Relaxed crystal structures

Sr2InN (Cmcm), relaxed in PBEsol:
{"group": "Cmcm", "cell": {"a": 3.66, "b": 20.99, "c": 5.244}, "sites": [["In", "4c", 0, 0.0358, 0.25], ["Sr", "4c", 0, 0.2167, 0.25], ["Sr", "4c", 0, 0.3835, 0.25], ["N", "4c", 0, 0.8018, 0.25]]}

SrCaInN (Cmcm), relaxed in r2SCAN+rVV10:
{"group": "Cmcm", "cell": {"a": 3.632, "b": 21.331, "c": 4.953}, "sites": [["In", "4c", 0, 0.0352, 0.25], ["Ca", "4c", 0, 0.2226, 0.25], ["Sr", "4c", 0, 0.3791, 0.25], ["N", "4c", 0, 0.7969, 0.25]]}

Sr2Ca3In2N3 (Cmmm), relaxed in r2SCAN+rVV10:
{"group": "Cmmm", "cell": {"a": 4.938, "b": 24.869, "c": 3.624}, "sites": [["N", "2a", 0, 0, 0], ["Ca", "2b", 0.5, 0, 0], ["Ca", "4j", 0, 0.0616, 0.5], ["N", "4j", 0, 0.4223, 0.5], ["Sr", "4i", 0, 0.3558, 0], ["In", "4j", 0, 0.2201, 0.5]]}

Sr2Ca4In3N3 (Cmcm), relaxed in r2SCAN+rVV10:
{"group": "Cmcm", "cell": {"a": 3.571, "b": 62.97, "c": 4.951}, "sites": [["In", "4c", 0, 0.0122, 0.25], ["Ca", "4c", 0, 0.4615, 0.25], ["N", "4c", 0, 0.9366, 0.25], ["Ca", "4c", 0, 0.0699, 0.25], ["Ca", "4c", 0, 0.4108, 0.25], ["N", "4c", 0, 0.5955, 0.25], ["Sr", "4c", 0, 0.1235, 0.25], ["In", "4c", 0, 0.3474, 0.25], ["In", "4c", 0, 0.6768, 0.25], ["Sr", "4c", 0, 0.794, 0.25], ["N", "4c", 0, 0.266, 0.25], ["Ca", "4c", 0, 0.7407, 0.25]]}

SrCaInN (Cmcm), relaxed in PBEsol:
{"group": "Cmcm", "cell": {"a": 3.602, "b": 21.188, "c": 4.94}, "sites": [["In", "4c", 0, 0.0358, 0.25], ["Ca", "4c", 0, 0.2222, 0.25], ["Sr", "4c", 0, 0.3791, 0.25], ["N", "4c", 0, 0.7969, 0.25]]}

SrCaInN (P4/nmm), relaxed in r2SCAN+rVV10:
{"group": "P4/nmm", "origin": 2, "cell": {"a": 3.674, "c": 13.731}, "sites": [["In", "2c", 0.25, 0.25, 0.0611], ["Sr", "2c", 0.25, 0.25, 0.7714], ["N", "2c", 0.25, 0.25, 0.6014], ["Ca", "2c", 0.25, 0.25, 0.4242]]}

SrCaInN (Pmmn), relaxed in r2SCAN+rVV10:
{"group": "Pmmn", "origin": 2, "cell": {"a": 3.558, "b": 5.118, "c": 20.726}, "sites": [["Ca", "2a", 0.25, 0.25, 0.9699], ["N", "2b", 0.25, 0.75, 0.952], ["Ca", "2a", 0.25, 0.25, 0.1235], ["In", "2a", 0.25, 0.25, 0.7985], ["In", "2b", 0.25, 0.75, 0.7245], ["Sr", "2b", 0.25, 0.75, 0.361], ["N", "2a", 0.25, 0.25, 0.5548], ["Sr", "2b", 0.25, 0.75, 0.5341]]}
